Relaxed crystal structures

KCu2Cl4F (P4/mmm), relaxed in r2SCAN:
{"group": "P4/mmm", "cell": {"a": 3.682, "c": 11.515}, "sites": [["K", "1a", 0, 0, 0], ["Cu", "2h", 0.5, 0.5, 0.3387], ["Cl", "2g", 0, 0, 0.3442], ["Cl", "2h", 0.5, 0.5, 0.1474], ["F", "1d", 0.5, 0.5, 0.5]]}

KCu2Cl4F (P21/m), relaxed in r2SCAN:
{"group": "P2_1/m", "cell": {"a": 3.941, "b": 11.667, "c": 7.548, "beta": 100.05}, "sites": [["K", "2e", 0.2585, 0.25, 0.5758], ["Cu", "4f", 0.2036, 0.0889, 0.1578], ["Cl", "4f", 0.8118, 0.1037, 0.8895], ["Cl", "4f", 0.7022, 0.0801, 0.3561], ["F", "2e", 0.1971, 0.25, 0.1883]]}

KCu2Cl4F (P-1), relaxed in r2SCAN:
{"group": "P-1", "cell": {"a": 4.095, "b": 8.96, "c": 19.687, "alpha": 87.33, "beta": 95.69, "gamma": 89.49}, "sites": [["Cu", "1a", 0, 0, 0], ["Cu", "1c", 0, 0.5, 0], ["F", "1d", 0.5, 0, 0], ["F", "1e", 0.5, 0.5, 0], ["F", "2i", -0.0018, 0.2152, 0], ["Cl", "2i", 0.0586, 0.9873, 0.122], ["Cl", "2i", 0.0547, 0.4881, 0.1144], ["K", "2i", 0.545, 0.2355, 0.0945], ["K", "2i", 0.5455, 0.7448, 0.0948], ["Cl", "2i", 0.6198, 0.9763, 0.2841], ["Cl", "2i", 0.962, 0.3069, 0.2818], ["Cl", "2i", 0.2982, 0.6418, 0.2816], ["Cu", "2i", 0.6698, 0.7638, 0.3522], ["Cu", "2i", 0.0102, 0.0959, 0.3513], ["Cu", "2i", 0.3433, 0.4297, 0.3502], ["Cl", "2i", 0.0595, 0.8832, 0.4193], ["Cl", "2i", 0.3899, 0.2189, 0.4189], ["Cl", "2i", 0.7256, 0.5499, 0.4185]]}

KCu2Cl4F (P-1), relaxed in r2SCAN:
{"group": "P-1", "cell": {"a": 8.376, "b": 8.892, "c": 19.607, "alpha": 91.15, "beta": 92.52, "gamma": 89.54}, "sites": [["Cu", "1a", 0, 0, 0], ["Cu", "1d", 0.5, 0, 0], ["Cu", "1c", 0, 0.5, 0], ["Cu", "1e", 0.5, 0.5, 0], ["F", "2i", 0.275, 0.0005, 0], ["F", "2i", 0.2251, 0.4995, 0.0002], ["F", "2i", -0.0006, 0.2155, -0.0002], ["F", "2i", 0.5005, 0.285, -0.0002], ["Cl", "2i", 0.0133, 1.0055, 0.1192], ["Cl", "2i", 0.5126, 1.0056, 0.118], ["Cl", "2i", 0.0111, 0.505, 0.1179], ["Cl", "2i", 0.5115, 0.5048, 0.1191], ["K", "2i", 0.259, 0.2539, 0.0918], ["K", "2i", 0.7595, 0.2537, 0.0919], ["K", "2i", 0.2594, 0.7541, 0.0925], ["K", "2i", 0.7597, 0.7544, 0.0923], ["Cl", "2i", 0.3408, 0.9434, 0.2838], ["Cl", "2i", 0.84, 0.9444, 0.2846], ["Cl", "2i", 0.5159, 0.2744, 0.2811], ["Cl", "2i", 1.0134, 0.2752, 0.2817], ["Cl", "2i", 0.1774, 0.6111, 0.2833], ["Cl", "2i", 0.6793, 0.6113, 0.2833], ["Cu", "2i", 0.3551, 0.7415, 0.3522], ["Cu", "2i", 0.8558, 0.7407, 0.3524], ["Cu", "2i", 0.0247, 0.0738, 0.3506], ["Cu", "2i", 0.5256, 0.0727, 0.3501], ["Cu", "2i", 0.1899, 0.4067, 0.3507], ["Cu", "2i", 0.6905, 0.4072, 0.3508], ["Cl", "2i", 0.0374, 0.8714, 0.4192], ["Cl", "2i", 0.536, 0.8708, 0.4192], ["Cl", "2i", 0.2034, 0.2043, 0.4184], ["Cl", "2i", 0.7026, 0.2046, 0.4187], ["Cl", "2i", 0.3714, 0.5354, 0.4183], ["Cl", "2i", 0.8714, 0.5364, 0.419]]}

KCu2Cl4F (P-1), relaxed in r2SCAN:
{"group": "P-1", "cell": {"a": 6.488, "b": 6.129, "c": 37.384, "alpha": 94.43, "beta": 87.14, "gamma": 90.37}, "sites": [["Cu", "2i", 0.2224, 0.043, 0.0981], ["Cu", "2i", 0.7228, 0.5495, 0.0983], ["F", "2i", 0.4297, 0.2638, 0.0983], ["F", "2i", 0.013, 0.8248, 0.0976], ["F", "2i", 0.928, 0.3301, 0.0985], ["F", "2i", 0.5148, 0.7654, 0.0979], ["Cl", "2i", 0.2399, 0.017, 0.0361], ["Cl", "2i", 0.7398, 0.517, 0.0362], ["Cl", "2i", 0.2033, 0.0686, 0.1596], ["Cl", "2i", 0.7038, 0.5816, 0.1602], ["K", "2i", 0.736, 0.0242, 0.0503], ["K", "2i", 0.2362, 0.523, 0.0501], ["K", "2i", 0.7067, 0.0736, 0.1453], ["K", "2i", 0.2074, 0.5624, 0.1447], ["Cl", "2i", 0.9478, 0.3414, 0.2407], ["Cl", "2i", 0.4471, 0.3372, 0.2418], ["Cu", "2i", 0.1903, 0.5459, 0.2684], ["Cu", "2i", 0.6919, 0.55, 0.2672], ["Cl", "2i", 0.9358, 0.7758, 0.2911], ["Cl", "2i", 0.4357, 0.7742, 0.2916], ["Cl", "2i", 0.1704, 0.3192, 0.3345], ["Cl", "2i", 0.6706, 0.3179, 0.3349], ["Cu", "2i", 0.9138, 0.5377, 0.3601], ["Cu", "2i", 0.4155, 0.5391, 0.3597], ["Cl", "2i", 0.1588, 0.7568, 0.3853], ["Cl", "2i", 0.6587, 0.7572, 0.3854], ["Cl", "2i", 0.894, 0.2952, 0.4278], ["Cl", "2i", 0.3939, 0.2945, 0.4279], ["Cu", "2i", 0.1386, 0.513, 0.4534], ["Cu", "2i", 0.6373, 0.5131, 0.4533], ["Cl", "2i", 0.8819, 0.731, 0.4789], ["Cl", "2i", 0.3819, 0.7316, 0.4789]]}

KCu2Cl4F (P-1), relaxed in r2SCAN:
{"group": "P-1", "cell": {"a": 3.841, "b": 7.017, "c": 14.084, "alpha": 80.61, "beta": 101.1, "gamma": 100.73}, "sites": [["K", "2i", 0.4345, 0.2228, 0.555], ["Cu", "2i", 0.279, 0.0608, 0.0992], ["Cu", "2i", 0.847, 0.1885, 0.2976], ["Cl", "2i", 0.8732, 0.2049, 0.9832], ["Cl", "2i", 0.4278, 0.3238, 0.1829], ["Cl", "2i", 0.6851, 0.9161, 0.2157], ["Cl", "2i", 0.9229, 0.4327, 0.3872], ["F", "2i", 0.1383, 0.042, 0.3953]]}

KCu2Cl4F (P-1), relaxed in r2SCAN:
{"group": "P-1", "cell": {"a": 3.908, "b": 7.264, "c": 13.469, "alpha": 87.63, "beta": 95.41, "gamma": 84.71}, "sites": [["K", "2i", 0.2691, 0.7745, 0.5661], ["Cu", "2i", 0.2286, 0.9266, 0.106], ["Cu", "2i", 0.6871, 0.7658, 0.3185], ["Cl", "2i", 0.81, 0.1593, 0.0549], ["Cl", "2i", 0.2702, 0.0158, 0.267], ["Cl", "2i", 0.6523, 0.6966, 0.1558], ["Cl", "2i", 0.1542, 0.5548, 0.3623], ["F", "2i", 0.7199, 0.8599, 0.4456]]}

KCu2Cl4F (P21/c), relaxed in r2SCAN:
{"group": "P2_1/c", "cell": {"a": 7.258, "b": 3.908, "c": 27.145, "beta": 85.99}, "sites": [["K", "4e", 0.7732, 0.0304, 0.2813], ["Cu", "4e", 0.9282, 0.1807, 0.0529], ["Cu", "4e", 0.77, 0.5392, 0.1592], ["Cl", "4e", 0.1602, 0.8193, 0.0258], ["Cl", "4e", 0.0188, 0.1802, 0.1317], ["Cl", "4e", 0.7001, 0.5509, 0.0793], ["Cl", "4e", 0.563, 0.9678, 0.1819], ["F", "4e", 0.8623, 0.5359, 0.2219]]}

KCu2Cl4F (P-1), relaxed in r2SCAN:
{"group": "P-1", "cell": {"a": 3.911, "b": 7.268, "c": 26.831, "alpha": 88.31, "beta": 95.37, "gamma": 84.62}, "sites": [["K", "2i", 0.7278, 0.6279, 0.3886], ["K", "2i", 0.1893, 0.077, 0.3224], ["Cu", "2i", 0.2298, 0.9251, 0.0526], ["Cu", "2i", 0.6876, 0.7758, 0.1582], ["Cu", "2i", 0.1461, 0.6151, 0.2644], ["Cu", "2i", 0.7716, 0.0888, 0.4466], ["Cl", "2i", 0.8085, 0.1574, 0.0286], ["Cl", "2i", 0.2685, 0.0085, 0.1338], ["Cl", "2i", 0.65, 0.6925, 0.0769], ["Cl", "2i", 0.7283, 0.8642, 0.2393], ["Cl", "2i", 0.1105, 0.5456, 0.1824], ["Cl", "2i", 0.6117, 0.4042, 0.2859], ["Cl", "2i", 0.3068, 0.3005, 0.4251], ["Cl", "2i", 0.1893, 0.8404, 0.4713], ["F", "2i", 0.1791, 0.7106, 0.3283], ["F", "2i", 0.7378, 0.9939, 0.3827]]}

KCu2Cl4F (P21/c), relaxed in r2SCAN:
{"group": "P2_1/c", "cell": {"a": 3.834, "b": 29.022, "c": 6.701, "beta": 75.84}, "sites": [["K", "4e", 0.1624, 0.2199, 0.1837], ["Cu", "4e", 0.1699, 0.0509, 0.5325], ["Cu", "4e", 0.4937, 0.154, 0.609], ["Cl", "4e", 0.9044, 0.0178, 0.2988], ["Cl", "4e", 0.8108, 0.1831, 0.8289], ["Cl", "4e", 0.4438, 0.0837, 0.7625], ["Cl", "4e", 0.2576, 0.1194, 0.3595], ["F", "4e", 0.5408, 0.2098, 0.4604]]}

KCuCl2F (P-1), relaxed in r2SCAN:
{"group": "P-1", "cell": {"a": 3.944, "b": 7.303, "c": 8.065, "alpha": 72.34, "beta": 91.35, "gamma": 84.31}, "sites": [["K", "2i", 0.2384, 0.2588, 0.384], ["Cu", "2i", 0.2146, 0.8571, 0.1856], ["Cl", "2i", 0.8029, 0.1295, 0.0992], ["Cl", "2i", 0.6704, 0.6236, 0.2605], ["F", "2i", 0.23, 0.8859, 0.4075]]}

KCu2Cl4F (P-1), relaxed in r2SCAN+rVV10:
{"group": "P-1", "cell": {"a": 3.841, "b": 7.064, "c": 13.183, "alpha": 91.24, "beta": 94.51, "gamma": 84.87}, "sites": [["K", "2i", 0.2624, 0.7755, 0.5648], ["Cu", "2i", 0.2289, 0.9196, 0.1031], ["Cu", "2i", 0.6878, 0.7517, 0.3118], ["Cl", "2i", 0.808, 0.1618, 0.0643], ["Cl", "2i", 0.2669, 0.0074, 0.2703], ["Cl", "2i", 0.6574, 0.6821, 0.1431], ["Cl", "2i", 0.1616, 0.5378, 0.3501], ["F", "2i", 0.7211, 0.8516, 0.444]]}

KCu2Cl4F (P21/c), relaxed in r2SCAN+rVV10:
{"group": "P2_1/c", "cell": {"a": 3.767, "b": 28.781, "c": 6.493, "beta": 76.03}, "sites": [["K", "4e", 0.1733, 0.2216, 0.2141], ["Cu", "4e", 0.1736, 0.0505, 0.5432], ["Cu", "4e", 0.5069, 0.1527, 0.6379], ["Cl", "4e", 0.9025, 0.02, 0.2946], ["Cl", "4e", 0.8304, 0.1803, 0.8676], ["Cl", "4e", 0.4573, 0.0808, 0.7859], ["Cl", "4e", 0.2651, 0.1205, 0.3752], ["F", "4e", 0.5584, 0.2103, 0.4936]]}

KCu2Cl4F (P-1), relaxed in r2SCAN:
{"group": "P-1", "cell": {"a": 6.642, "b": 6.884, "c": 16.873, "alpha": 89.25, "beta": 99.72, "gamma": 114.96}, "sites": [["K", "2i", 0.0967, 0.0157, 0.2474], ["K", "2i", 0.3547, 0.6428, 0.0758], ["Cu", "1a", 0, 0, 0], ["Cu", "1h", 0.5, 0.5, 0.5], ["Cu", "2i", 0.0245, 0.4401, 0.5954], ["Cu", "2i", 0.304, 0.6723, 0.8252], ["Cu", "2i", 0.4605, 0.3652, 0.6871], ["Cl", "2i", -0.0055, 0.4379, 0.28], ["Cl", "2i", 0.0191, 0.2924, 0.4719], ["Cl", "2i", 0.1079, 0.7718, 0.8972], ["Cl", "2i", 0.0937, 0.2715, 0.919], ["Cl", "2i", 0.3799, 0.1684, 0.0746], ["Cl", "2i", 0.4703, 0.0954, 0.7607], ["Cl", "2i", 0.4747, 0.7686, 0.4244], ["Cl", "2i", 0.5023, 0.6668, 0.617], ["F", "2i", 0.0944, 0.2302, 0.6476], ["F", "2i", 0.4568, 0.5274, 0.782]]}

KCu2Cl4F (P-1), relaxed in r2SCAN+rVV10:
{"group": "P-1", "cell": {"a": 6.569, "b": 6.707, "c": 16.73, "alpha": 89.77, "beta": 99.35, "gamma": 115.2}, "sites": [["K", "2i", 0.1025, 0.0241, 0.2468], ["K", "2i", 0.3632, 0.6529, 0.0786], ["Cu", "1a", 0, 0, 0], ["Cu", "1h", 0.5, 0.5, 0.5], ["Cu", "2i", 0.0132, 0.4257, 0.5939], ["Cu", "2i", 0.2931, 0.6613, 0.8258], ["Cu", "2i", 0.4513, 0.3488, 0.6852], ["Cl", "2i", 1.014, 0.4653, 0.2781], ["Cl", "2i", 0.0196, 0.2887, 0.4679], ["Cl", "2i", 0.0966, 0.7706, 0.8981], ["Cl", "2i", 0.0974, 0.2766, 0.9184], ["Cl", "2i", 0.3883, 0.1712, 0.0744], ["Cl", "2i", 0.4544, 0.068, 0.7576], ["Cl", "2i", 0.4785, 0.783, 0.4276], ["Cl", "2i", 0.4951, 0.6624, 0.6187], ["F", "2i", 0.083, 0.207, 0.6426], ["F", "2i", 0.447, 0.5099, 0.7822]]}
